Relaxed structures: Cmcm NbB(001) on Pm-3m Sr3SnO(110)

8 cells of NbB(001) on 3 of Sr3SnO(110), with [1-10] along [1-11]; the film is strained by +2.0% and −4.7% in the plane and +0.7% along its normal. The learned potential PET-MAD placed the film on the substrate, for up to three pairs of terminations. DFT then relaxed up to 6 Å on each side of the interface, with the rest of the substrate held and the rest of the film rigid, and the same atoms of each slab alone.

The interface (64 B, 64 Nb, 12 O, 12 Sn and 36 Sr atoms), relaxed in r2SCAN+rVV10:
188
Lattice="5.1311 7.2564 0 -10.2621 7.2564 0 0 0 40.32" pbc="T T F"
Sr -2.568 2.227 6.684
Sr -7.699 9.483 6.684
Sr -2.568 9.483 6.684
Sr -5.133 7.122 8.025
Sr -0.002 7.122 8.025
Sr -5.133 14.379 8.025
O -7.7 7.488 8.102
O -2.569 7.488 8.102
O 2.562 7.488 8.102
Sn -0.001 3.518 8.221
Sn -5.132 10.774 8.221
Sn -0.001 10.774 8.221
Sr -2.565 5.327 9.701
Sr 2.566 5.327 9.701
Sr -2.565 12.583 9.701
Sr -7.697 8.934 10.098
Sr -2.566 8.934 10.098
Sr 2.565 8.934 10.098
Sn -5.132 7.2 11.737
Sn -0.001 7.2 11.737
Sn -5.132 14.456 11.737
O -2.568 3.62 11.752
Sr -5.132 3.669 11.756
Sr -0.001 3.669 11.756
O -7.699 10.877 11.752
Sr -5.132 10.926 11.756
O -2.568 10.877 11.752
Sr -2.566 1.814 13.551
Sr -7.697 5.442 13.551
Sr -2.566 5.442 13.551
Sr 2.566 5.442 13.551
Sr -7.697 9.07 13.551
Sr -2.566 9.07 13.551
Sn -5.109 3.638 15.313
Sn 0 3.59 15.272
O 2.576 7.238 15.288
O -2.561 7.281 15.345
Sr 0.022 7.267 15.3
O -7.706 7.206 15.419
Sr 5.12 7.242 15.358
Sn -5.153 10.813 15.357
Sr -5.131 7.24 15.467
Sr 2.491 5.282 16.983
Sr -2.393 9.188 17.064
Sr -2.612 12.544 17.173
Sr -2.516 1.794 17.294
Sr -2.434 5.42 17.266
Sr -7.876 9.058 17.305
O -2.314 3.624 18.729
O 2.478 3.811 18.825
Sn 0.078 7.255 18.865
O -2.975 10.587 18.925
Sn -10.134 7.335 18.983
Sr -5.462 10.376 19.213
Sn -5.35 6.939 19.373
Sr -0.049 3.513 19.542
Sr -4.305 3.746 19.88
Sr 2.73 5.993 20.223
Sr -2.541 8.392 20.307
Sr -2.902 12.459 20.419
Nb -0.588 0.897 22.519
Nb -4.553 6.39 22.458
Nb -1.235 5.501 22.552
Nb -7.638 7.386 22.62
Nb 1.263 9.021 22.589
B -0.06 3.438 22.677
B -3.265 4.367 22.656
Nb 1.941 4.52 22.703
B -6.482 5.245 22.737
B 2.53 7.061 22.749
B -0.719 7.986 22.72
B -3.897 8.953 22.739
B -7.079 9.816 22.734
Nb -1.879 10.091 22.731
Nb -5.119 10.942 22.694
B -4.505 13.407 22.723
Nb 1.343 2.243 24.149
Nb -1.864 3.146 24.09
Nb -5.035 4.059 24.134
B -3.019 5.322 24.126
Nb -2.502 7.69 24.117
B 0.164 4.397 24.184
Nb 3.938 5.878 24.151
B -6.209 6.225 24.181
Nb 0.72 6.772 24.151
B -9.412 7.131 24.179
B 2.784 8.034 24.183
Nb -5.692 8.594 24.166
B -0.444 8.918 24.218
B -3.651 9.85 24.239
B -6.859 10.743 24.247
Nb -3.121 12.25 24.168
Nb -1.262 5.507 25.741
Nb -4.443 6.415 25.746
Nb -0.604 0.973 25.755
B -0.089 3.398 25.764
B -3.276 4.301 25.76
Nb 1.95 4.601 25.771
B -6.473 5.219 25.787
B 2.495 7.026 25.784
Nb -7.655 7.327 25.767
B -0.715 7.929 25.777
B -3.917 8.843 25.789
Nb 1.325 9.134 25.756
B -7.127 9.752 25.79
Nb -1.877 10.046 25.776
Nb -5.091 10.961 25.784
B -4.559 13.387 25.793
Nb -1.848 3.167 27.344
Nb -5.043 4.071 27.349
Nb 0.721 6.792 27.349
Nb -2.483 7.699 27.348
Nb 1.357 2.263 27.351
B 0.178 4.38 27.359
B -3.019 5.285 27.351
Nb 3.93 5.887 27.355
B -6.217 6.194 27.36
B -9.431 7.102 27.365
B 2.754 8.006 27.362
Nb -5.692 8.61 27.357
B -0.45 8.909 27.367
B -3.657 9.819 27.373
B -6.869 10.728 27.375
Nb -3.121 12.236 27.356
Nb -0.604 0.994 28.944
B -0.064 3.397 28.944
B -3.271 4.304 28.944
Nb 1.961 4.622 28.944
B -6.478 5.211 28.944
Nb -1.246 5.529 28.944
Nb -4.452 6.436 28.944
B 2.501 7.025 28.944
Nb -7.659 7.343 28.944
B -0.706 7.932 28.944
B -3.912 8.839 28.944
Nb 1.32 9.158 28.944
B -7.119 9.746 28.944
Nb -1.887 10.065 28.944
Nb -5.094 10.972 28.944
B -4.554 13.374 28.944
Nb 1.376 2.26 30.544
Nb -1.831 3.167 30.544
Nb -5.037 4.074 30.544
B 0.195 4.384 30.52
B -3.012 5.292 30.52
Nb 3.942 5.888 30.544
B -6.219 6.199 30.52
Nb 0.735 6.795 30.544
B -9.426 7.106 30.52
Nb -2.472 7.702 30.544
B 2.76 8.013 30.52
Nb -5.679 8.609 30.544
B -0.447 8.92 30.52
B -3.654 9.827 30.52
B -6.861 10.734 30.52
Nb -3.113 12.237 30.544
B -0.071 3.385 32.112
B -3.278 4.292 32.112
B -6.485 5.199 32.112
B 2.495 7.014 32.112
B -0.712 7.921 32.112
B -3.919 8.828 32.112
B -7.126 9.735 32.112
B -4.56 13.363 32.112
Nb -0.601 1.008 32.163
Nb 1.964 4.637 32.163
Nb -1.243 5.544 32.163
Nb -4.45 6.451 32.163
Nb -7.657 7.358 32.163
Nb 1.323 9.172 32.163
Nb -1.884 10.079 32.163
Nb -5.091 10.986 32.163
B 0.177 4.319 33.601
B -3.03 5.226 33.601
B -6.237 6.133 33.601
B -9.444 7.04 33.601
B 2.743 7.947 33.601
B -0.464 8.854 33.601
B -3.671 9.761 33.601
B -6.878 10.668 33.601
Nb 1.385 2.322 33.7
Nb -1.822 3.229 33.7
Nb -5.029 4.136 33.7
Nb 3.951 5.95 33.7
Nb 0.744 6.857 33.7
Nb -2.463 7.764 33.7
Nb -5.67 8.671 33.7
Nb -3.105 12.299 33.7

The strained slab of Cmcm NbB(001) alone (64 B and 64 Nb atoms), relaxed in r2SCAN+rVV10:
128
Lattice="5.1311 7.2564 0 -10.2621 7.2564 0 0 0 25.6" pbc="T T F"
Nb -0.628 0.927 7.283
Nb 1.938 4.555 7.283
Nb -1.269 5.462 7.283
Nb -4.476 6.37 7.283
Nb -7.683 7.276 7.283
Nb 1.296 9.091 7.283
Nb -1.911 9.998 7.283
Nb -5.118 10.905 7.283
B -0.055 3.445 7.364
B -3.262 4.352 7.364
B -6.469 5.259 7.364
B 2.511 7.073 7.364
B -0.696 7.98 7.364
B -3.903 8.887 7.364
B -7.11 9.794 7.364
B -4.544 13.422 7.364
Nb 1.352 2.23 8.79
Nb -1.855 3.137 8.79
Nb -5.062 4.044 8.79
B 0.191 4.387 8.85
B -3.015 5.294 8.85
Nb 3.917 5.858 8.79
B -6.222 6.201 8.85
Nb 0.71 6.765 8.79
B -9.429 7.108 8.85
Nb -2.497 7.672 8.79
B 2.757 8.015 8.85
Nb -5.704 8.579 8.79
B -0.45 8.922 8.85
B -3.657 9.829 8.85
B -6.864 10.736 8.85
Nb -3.138 12.207 8.79
Nb -0.609 0.957 10.413
B -0.078 3.383 10.431
B -3.285 4.29 10.431
Nb 1.956 4.585 10.413
B -6.492 5.197 10.431
Nb -1.25 5.492 10.413
Nb -4.457 6.4 10.413
B 2.488 7.011 10.431
Nb -7.664 7.307 10.413
B -0.719 7.918 10.431
B -3.926 8.825 10.431
Nb 1.315 9.121 10.413
B -7.133 9.733 10.431
Nb -1.892 10.028 10.413
Nb -5.099 10.935 10.413
B -4.567 13.361 10.431
Nb 1.358 2.245 12.004
Nb -1.849 3.152 12.004
Nb -5.056 4.059 12.004
B 0.184 4.363 12.018
B -3.023 5.27 12.018
Nb 3.923 5.873 12.004
B -6.23 6.177 12.018
Nb 0.716 6.78 12.004
B -9.437 7.084 12.018
Nb -2.491 7.687 12.004
B 2.749 7.991 12.018
Nb -5.698 8.595 12.004
B -0.458 8.898 12.018
B -3.665 9.805 12.018
B -6.872 10.712 12.018
Nb -3.132 12.223 12.004
Nb -0.609 0.98 13.595
B -0.069 3.383 13.596
B -3.276 4.29 13.596
Nb 1.957 4.608 13.595
B -6.482 5.197 13.596
Nb -1.25 5.515 13.595
Nb -4.457 6.422 13.595
B 2.497 7.011 13.596
Nb -7.664 7.329 13.595
B -0.71 7.918 13.596
B -3.917 8.825 13.596
Nb 1.315 9.143 13.595
B -7.124 9.732 13.596
Nb -1.891 10.05 13.595
Nb -5.098 10.957 13.595
B -4.558 13.36 13.596
Nb 1.372 2.246 15.196
Nb -1.835 3.153 15.196
Nb -5.042 4.06 15.196
B 0.19 4.37 15.172
B -3.017 5.277 15.172
Nb 3.937 5.874 15.196
B -6.224 6.184 15.172
Nb 0.73 6.781 15.196
B -9.431 7.092 15.172
Nb -2.476 7.688 15.196
B 2.756 7.999 15.172
Nb -5.683 8.595 15.196
B -0.451 8.906 15.172
B -3.658 9.813 15.172
B -6.865 10.72 15.172
Nb -3.118 12.223 15.196
Nb -0.606 0.994 16.814
B -0.075 3.371 16.763
B -3.282 4.278 16.763
Nb 1.96 4.622 16.814
B -6.489 5.185 16.763
Nb -1.247 5.529 16.814
Nb -4.454 6.437 16.814
B 2.49 6.999 16.763
Nb -7.661 7.344 16.814
B -0.717 7.906 16.763
B -3.924 8.814 16.763
Nb 1.318 9.158 16.814
B -7.13 9.721 16.763
Nb -1.889 10.065 16.814
Nb -5.096 10.972 16.814
B -4.565 13.349 16.763
B 0.172 4.305 18.253
B -3.034 5.212 18.253
B -6.241 6.119 18.253
B -9.448 7.026 18.253
B 2.738 7.933 18.253
B -0.469 8.84 18.253
B -3.676 9.747 18.253
B -6.883 10.654 18.253
Nb 1.38 2.308 18.352
Nb -1.826 3.215 18.352
Nb -5.033 4.122 18.352
Nb 3.946 5.936 18.352
Nb 0.739 6.843 18.352
Nb -2.468 7.75 18.352
Nb -5.675 8.657 18.352
Nb -3.109 12.285 18.352
